Relaxed structures from a DFT study of CH3NC(CH3)NCH adsorbed on Ru(10-15)

They can include metastable forms and reference structures, such as a clean host or a free molecule. Learned potentials proposed many of the starting structures, and made any amorphous part.

A slab (C4H7N2Ru80), relaxed in rev-vdW-DF2 with the first 40 atoms held:
93
Lattice="12.5651 0 0 -1.1695 10.7792 0 0 0 25" pbc="T T F"
Ru 6.883 0.747 6
Ru 6.591 3.442 6
Ru 6.299 6.136 6
Ru 6.006 8.831 6
Ru 0.308 0.034 6.134
Ru 0.016 2.728 6.134
Ru -0.276 5.423 6.134
Ru -0.569 8.118 6.134
Ru 4.544 1.856 6.803
Ru 4.252 4.551 6.803
Ru 3.96 7.246 6.803
Ru 3.667 9.941 6.803
Ru 10.535 1.143 6.937
Ru 10.242 3.838 6.937
Ru 9.95 6.533 6.937
Ru 9.657 9.227 6.937
Ru 2.498 0.271 7.607
Ru 2.205 2.966 7.607
Ru 1.913 5.661 7.607
Ru 1.621 8.355 7.607
Ru 8.196 2.252 7.741
Ru 7.903 4.947 7.741
Ru 7.611 7.642 7.741
Ru 7.318 10.337 7.741
Ru 0.159 1.381 8.411
Ru -0.134 4.075 8.411
Ru -0.426 6.77 8.411
Ru -0.718 9.465 8.411
Ru 6.149 0.667 8.544
Ru 5.857 3.362 8.544
Ru 5.564 6.057 8.544
Ru 5.272 8.752 8.544
Ru 10.385 2.49 9.214
Ru 10.092 5.185 9.214
Ru 9.8 7.88 9.214
Ru 9.508 10.574 9.214
Ru 3.81 1.777 9.348
Ru 3.518 4.471 9.348
Ru 3.225 7.166 9.348
Ru 2.933 9.861 9.348
Ru 8.353 0.909 10.018
Ru 8.047 3.595 10.005
Ru 7.765 6.301 10.023
Ru 7.467 8.99 10.006
Ru 1.765 0.193 10.114
Ru 1.471 2.884 10.12
Ru 1.177 5.58 10.117
Ru 0.888 8.276 10.112
Ru 5.998 2.006 10.796
Ru 5.704 4.721 10.808
Ru 5.416 7.398 10.807
Ru 5.122 10.098 10.803
Ru 11.68 3.996 10.928
Ru 11.385 6.699 10.936
Ru 11.089 9.395 10.935
Ru 11.969 1.309 10.952
Ru 3.919 0.417 11.636
Ru 3.624 3.13 11.65
Ru 3.334 5.816 11.641
Ru 3.054 8.511 11.64
Ru 9.054 7.827 11.724
Ru 8.747 10.485 11.744
Ru 9.596 2.413 11.83
Ru 9.296 5.102 11.751
Ru 1.619 1.517 12.332
Ru 1.282 4.234 12.343
Ru 0.989 6.929 12.336
Ru 0.695 9.62 12.325
Ru 7.532 0.798 12.481
Ru 7.2 3.473 12.465
Ru 7.022 6.21 12.548
Ru 6.662 8.916 12.47
Ru 11.856 2.685 13.091
Ru 11.599 5.36 13.082
Ru 11.319 8.074 13.086
Ru 11.037 10.738 13.091
Ru 5.284 1.927 13.226
Ru 4.981 4.621 13.237
Ru 4.699 7.337 13.238
Ru 4.429 10.014 13.234
N 9.678 4.644 13.745
C 9.964 3.232 13.781
N 7.962 6.045 14.481
H 9.582 2.728 14.686
C 8.985 5.282 14.777
H 6.548 7.422 15.194
C 7.348 6.782 15.591
H 8.088 7.432 16.088
H 10.35 4.407 16.183
C 9.455 5.04 16.182
H 6.912 6.096 16.336
H 9.703 5.991 16.678
H 8.669 4.555 16.784

A slab (C4H7N2Ru80), relaxed in rev-vdW-DF2 with the first 40 atoms held:
93
Lattice="12.5651 0 0 -1.1695 10.7792 0 0 0 25" pbc="T T F"
Ru 6.883 0.747 6
Ru 6.591 3.442 6
Ru 6.299 6.136 6
Ru 6.006 8.831 6
Ru 0.308 0.034 6.134
Ru 0.016 2.728 6.134
Ru -0.276 5.423 6.134
Ru -0.569 8.118 6.134
Ru 4.544 1.856 6.803
Ru 4.252 4.551 6.803
Ru 3.96 7.246 6.803
Ru 3.667 9.941 6.803
Ru 10.535 1.143 6.937
Ru 10.242 3.838 6.937
Ru 9.95 6.533 6.937
Ru 9.657 9.227 6.937
Ru 2.498 0.271 7.607
Ru 2.205 2.966 7.607
Ru 1.913 5.661 7.607
Ru 1.621 8.355 7.607
Ru 8.196 2.252 7.741
Ru 7.903 4.947 7.741
Ru 7.611 7.642 7.741
Ru 7.318 10.337 7.741
Ru 0.159 1.381 8.411
Ru -0.134 4.075 8.411
Ru -0.426 6.77 8.411
Ru -0.718 9.465 8.411
Ru 6.149 0.667 8.544
Ru 5.857 3.362 8.544
Ru 5.564 6.057 8.544
Ru 5.272 8.752 8.544
Ru 10.385 2.49 9.214
Ru 10.092 5.185 9.214
Ru 9.8 7.88 9.214
Ru 9.508 10.574 9.214
Ru 3.81 1.777 9.348
Ru 3.518 4.471 9.348
Ru 3.225 7.166 9.348
Ru 2.933 9.861 9.348
Ru 8.336 0.885 10.007
Ru 8.035 3.619 9.995
Ru 7.774 6.296 10.025
Ru 7.495 9.005 10.04
Ru 1.766 0.183 10.11
Ru 1.47 2.887 10.116
Ru 1.184 5.582 10.118
Ru 0.875 8.277 10.121
Ru 5.99 2.014 10.799
Ru 5.707 4.71 10.796
Ru 5.414 7.406 10.803
Ru 5.117 10.097 10.794
Ru 11.974 1.292 10.926
Ru 11.682 4.004 10.928
Ru 11.382 6.668 10.954
Ru 11.091 9.384 10.957
Ru 3.922 0.418 11.64
Ru 3.624 3.126 11.635
Ru 3.344 5.822 11.635
Ru 3.044 8.5 11.627
Ru 9.563 2.405 11.662
Ru 9.044 7.789 11.762
Ru 9.315 5.063 11.871
Ru 8.708 10.539 11.894
Ru 1.612 1.514 12.325
Ru 1.311 4.244 12.338
Ru 1.031 6.939 12.33
Ru 0.71 9.608 12.341
Ru 7.486 0.808 12.471
Ru 7.203 3.519 12.475
Ru 6.94 6.22 12.485
Ru 6.648 8.886 12.483
Ru 12.054 2.657 13.121
Ru 11.56 5.322 13.119
Ru 11.342 8.007 13.088
Ru 11.03 10.768 13.085
Ru 5.276 1.937 13.23
Ru 4.995 4.638 13.229
Ru 4.715 7.329 13.238
Ru 4.41 10.016 13.23
N 9.997 2.746 13.607
C 9.897 4.173 13.764
N 10.39 0.407 14.046
C 10.503 1.774 14.469
H 9.457 4.483 14.728
H 8.773 9.236 14.68
C 8.802 10.245 15.109
H 7.789 10.503 15.464
C 10.598 2.108 15.933
H 9.498 10.248 15.963
H 10.877 3.163 16.053
H 11.36 1.498 16.433
H 9.63 1.947 16.44

A slab (C4H7N2Ru80), relaxed in rev-vdW-DF2 with the first 40 atoms held:
93
Lattice="12.5651 0 0 -1.1695 10.7792 0 0 0 25" pbc="T T F"
Ru 6.883 0.747 6
Ru 6.591 3.442 6
Ru 6.299 6.136 6
Ru 6.006 8.831 6
Ru 0.308 0.034 6.134
Ru 0.016 2.728 6.134
Ru -0.276 5.423 6.134
Ru -0.569 8.118 6.134
Ru 4.544 1.856 6.803
Ru 4.252 4.551 6.803
Ru 3.96 7.246 6.803
Ru 3.667 9.941 6.803
Ru 10.535 1.143 6.937
Ru 10.242 3.838 6.937
Ru 9.95 6.533 6.937
Ru 9.657 9.227 6.937
Ru 2.498 0.271 7.607
Ru 2.205 2.966 7.607
Ru 1.913 5.661 7.607
Ru 1.621 8.355 7.607
Ru 8.196 2.252 7.741
Ru 7.903 4.947 7.741
Ru 7.611 7.642 7.741
Ru 7.318 10.337 7.741
Ru 0.159 1.381 8.411
Ru -0.134 4.075 8.411
Ru -0.426 6.77 8.411
Ru -0.718 9.465 8.411
Ru 6.149 0.667 8.544
Ru 5.857 3.362 8.544
Ru 5.564 6.057 8.544
Ru 5.272 8.752 8.544
Ru 10.385 2.49 9.214
Ru 10.092 5.185 9.214
Ru 9.8 7.88 9.214
Ru 9.508 10.574 9.214
Ru 3.81 1.777 9.348
Ru 3.518 4.471 9.348
Ru 3.225 7.166 9.348
Ru 2.933 9.861 9.348
Ru 8.346 0.904 10.01
Ru 8.055 3.603 10.016
Ru 7.776 6.285 10.023
Ru 7.464 8.979 10.007
Ru 1.77 0.185 10.113
Ru 1.471 2.887 10.117
Ru 1.189 5.595 10.112
Ru 0.874 8.285 10.126
Ru 5.995 2.015 10.796
Ru 5.71 4.709 10.795
Ru 5.418 7.405 10.799
Ru 5.12 10.097 10.796
Ru 11.982 1.284 10.929
Ru 11.684 4.019 10.918
Ru 11.38 6.675 10.958
Ru 11.085 9.402 10.957
Ru 3.927 0.417 11.647
Ru 3.625 3.12 11.639
Ru 3.347 5.824 11.644
Ru 3.046 8.51 11.632
Ru 9.611 2.383 11.745
Ru 9.046 7.798 11.742
Ru 8.729 10.476 11.71
Ru 9.315 5.053 11.879
Ru 1.616 1.501 12.328
Ru 1.326 4.28 12.325
Ru 1.026 6.953 12.332
Ru 0.664 9.636 12.349
Ru 7.515 0.798 12.47
Ru 7.212 3.516 12.479
Ru 6.945 6.216 12.482
Ru 6.669 8.902 12.473
Ru 12.06 2.708 13.014
Ru 11.562 5.326 13.112
Ru 11.325 8.029 13.096
Ru 12.054 0.047 13.163
Ru 5.296 1.931 13.23
Ru 5.003 4.633 13.229
Ru 4.726 7.33 13.234
Ru 4.431 10.018 13.233
N 10.19 2.817 13.809
C 9.886 4.218 13.815
N 10.684 0.724 14.672
H 9.39 4.575 14.734
C 9.952 1.829 14.755
H 8.279 9.95 15.422
H 8.235 2.86 15.509
H 10.029 9.669 15.544
C 9.247 10.436 15.64
C 8.927 2.066 15.82
H 8.342 1.158 16.016
H 10.421 0.031 16.676
H 9.412 2.371 16.764

A slab (C4H7N2Ru80), relaxed in rev-vdW-DF2 with the first 40 atoms held:
93
Lattice="12.5651 0 0 -1.1695 10.7792 0 0 0 25" pbc="T T F"
Ru 6.883 0.747 6
Ru 6.591 3.442 6
Ru 6.299 6.136 6
Ru 6.006 8.831 6
Ru 0.308 0.034 6.134
Ru 0.016 2.728 6.134
Ru -0.276 5.423 6.134
Ru -0.569 8.118 6.134
Ru 4.544 1.856 6.803
Ru 4.252 4.551 6.803
Ru 3.96 7.246 6.803
Ru 3.667 9.941 6.803
Ru 10.535 1.143 6.937
Ru 10.242 3.838 6.937
Ru 9.95 6.533 6.937
Ru 9.657 9.227 6.937
Ru 2.498 0.271 7.607
Ru 2.205 2.966 7.607
Ru 1.913 5.661 7.607
Ru 1.621 8.355 7.607
Ru 8.196 2.252 7.741
Ru 7.903 4.947 7.741
Ru 7.611 7.642 7.741
Ru 7.318 10.337 7.741
Ru 0.159 1.381 8.411
Ru -0.134 4.075 8.411
Ru -0.426 6.77 8.411
Ru -0.718 9.465 8.411
Ru 6.149 0.667 8.544
Ru 5.857 3.362 8.544
Ru 5.564 6.057 8.544
Ru 5.272 8.752 8.544
Ru 10.385 2.49 9.214
Ru 10.092 5.185 9.214
Ru 9.8 7.88 9.214
Ru 9.508 10.574 9.214
Ru 3.81 1.777 9.348
Ru 3.518 4.471 9.348
Ru 3.225 7.166 9.348
Ru 2.933 9.861 9.348
Ru 8.333 0.913 10.004
Ru 8.045 3.613 10.005
Ru 7.768 6.311 10.021
Ru 7.46 8.983 10.009
Ru 1.764 0.191 10.114
Ru 1.471 2.888 10.117
Ru 1.177 5.57 10.124
Ru 0.895 8.27 10.109
Ru 5.995 2.023 10.797
Ru 5.705 4.705 10.8
Ru 5.42 7.412 10.799
Ru 5.122 10.094 10.791
Ru 11.98 1.3 10.935
Ru 11.678 3.97 10.949
Ru 11.369 6.686 10.947
Ru 11.109 9.36 10.928
Ru 3.924 0.428 11.647
Ru 3.629 3.128 11.645
Ru 3.342 5.813 11.646
Ru 3.055 8.503 11.641
Ru 9.602 2.425 11.703
Ru 9.334 5.107 11.738
Ru 8.726 10.538 11.699
Ru 9.046 7.828 11.856
Ru 1.59 1.539 12.331
Ru 1.26 4.206 12.345
Ru 0.984 6.92 12.326
Ru 0.733 9.603 12.323
Ru 7.513 0.851 12.466
Ru 7.258 3.518 12.472
Ru 6.947 6.185 12.48
Ru 6.699 8.909 12.587
Ru 11.099 10.69 13.049
Ru 11.798 2.541 13.147
Ru 11.595 5.35 13.093
Ru 11.354 8.012 13.103
Ru 5.304 1.945 13.233
Ru 5.015 4.641 13.235
Ru 4.728 7.337 13.23
Ru 4.436 10.021 13.226
C 8.594 8.921 13.649
N 9.18 10.247 13.781
H 8.525 8.37 14.604
C 10.004 0.429 14.718
N 10.622 1.608 14.656
H 7.21 10.04 15.465
H 9.286 2.99 15.562
H 11.006 3.441 15.6
C 10.309 2.595 15.695
C 9.033 0.076 15.801
H 8.407 0.935 16.075
H 10.417 2.174 16.707
H 8.404 10.522 16.705

A slab (C4H7N2Ru80), relaxed in rev-vdW-DF2 with the first 40 atoms held:
93
Lattice="12.5651 0 0 -1.1695 10.7792 0 0 0 25" pbc="T T F"
Ru 6.883 0.747 6
Ru 6.591 3.442 6
Ru 6.299 6.136 6
Ru 6.006 8.831 6
Ru 0.308 0.034 6.134
Ru 0.016 2.728 6.134
Ru -0.276 5.423 6.134
Ru -0.569 8.118 6.134
Ru 4.544 1.856 6.803
Ru 4.252 4.551 6.803
Ru 3.96 7.246 6.803
Ru 3.667 9.941 6.803
Ru 10.535 1.143 6.937
Ru 10.242 3.838 6.937
Ru 9.95 6.533 6.937
Ru 9.657 9.227 6.937
Ru 2.498 0.271 7.607
Ru 2.205 2.966 7.607
Ru 1.913 5.661 7.607
Ru 1.621 8.355 7.607
Ru 8.196 2.252 7.741
Ru 7.903 4.947 7.741
Ru 7.611 7.642 7.741
Ru 7.318 10.337 7.741
Ru 0.159 1.381 8.411
Ru -0.134 4.075 8.411
Ru -0.426 6.77 8.411
Ru -0.718 9.465 8.411
Ru 6.149 0.667 8.544
Ru 5.857 3.362 8.544
Ru 5.564 6.057 8.544
Ru 5.272 8.752 8.544
Ru 10.385 2.49 9.214
Ru 10.092 5.185 9.214
Ru 9.8 7.88 9.214
Ru 9.508 10.574 9.214
Ru 3.81 1.777 9.348
Ru 3.518 4.471 9.348
Ru 3.225 7.166 9.348
Ru 2.933 9.861 9.348
Ru 8.348 0.907 10.014
Ru 8.057 3.604 10.023
Ru 7.761 6.289 10.019
Ru 7.469 8.991 10.01
Ru 1.769 0.192 10.116
Ru 1.473 2.874 10.097
Ru 1.177 5.594 10.097
Ru 0.89 8.274 10.118
Ru 6.005 2.018 10.794
Ru 5.689 4.707 10.82
Ru 5.42 7.403 10.792
Ru 5.127 10.1 10.792
Ru 11.956 1.293 10.933
Ru 11.673 3.993 10.93
Ru 11.373 6.693 10.931
Ru 11.084 9.382 10.943
Ru 3.919 0.43 11.647
Ru 3.627 3.103 11.609
Ru 3.331 5.831 11.609
Ru 3.043 8.506 11.645
Ru 9.638 2.406 11.745
Ru 9.339 5.106 11.748
Ru 9.038 7.798 11.745
Ru 8.754 10.494 11.74
Ru 1.573 1.512 12.311
Ru 1.322 4.232 12.293
Ru 0.982 6.943 12.313
Ru 0.694 9.617 12.325
Ru 7.538 0.828 12.477
Ru 7.266 3.511 12.482
Ru 6.971 6.215 12.478
Ru 6.662 8.894 12.477
Ru 11.921 2.688 13.121
Ru 11.634 5.323 13.121
Ru 11.297 8.044 13.084
Ru 11.009 10.738 13.087
Ru 5.319 1.931 13.226
Ru 4.728 7.341 13.225
Ru 4.437 10.025 13.219
Ru 4.882 4.619 13.319
N 1.992 4.309 14.274
C 3.328 4.456 14.491
N -0.251 4.055 14.834
C 1.043 4.223 15.237
H 10.305 3.799 15.359
H 3.641 4.489 15.556
C 11.267 3.939 15.869
H 11.441 3.069 16.522
H 11.2 4.853 16.482
C 1.434 4.319 16.679
H 2.119 3.497 16.943
H 1.972 5.262 16.862
H 0.575 4.277 17.352
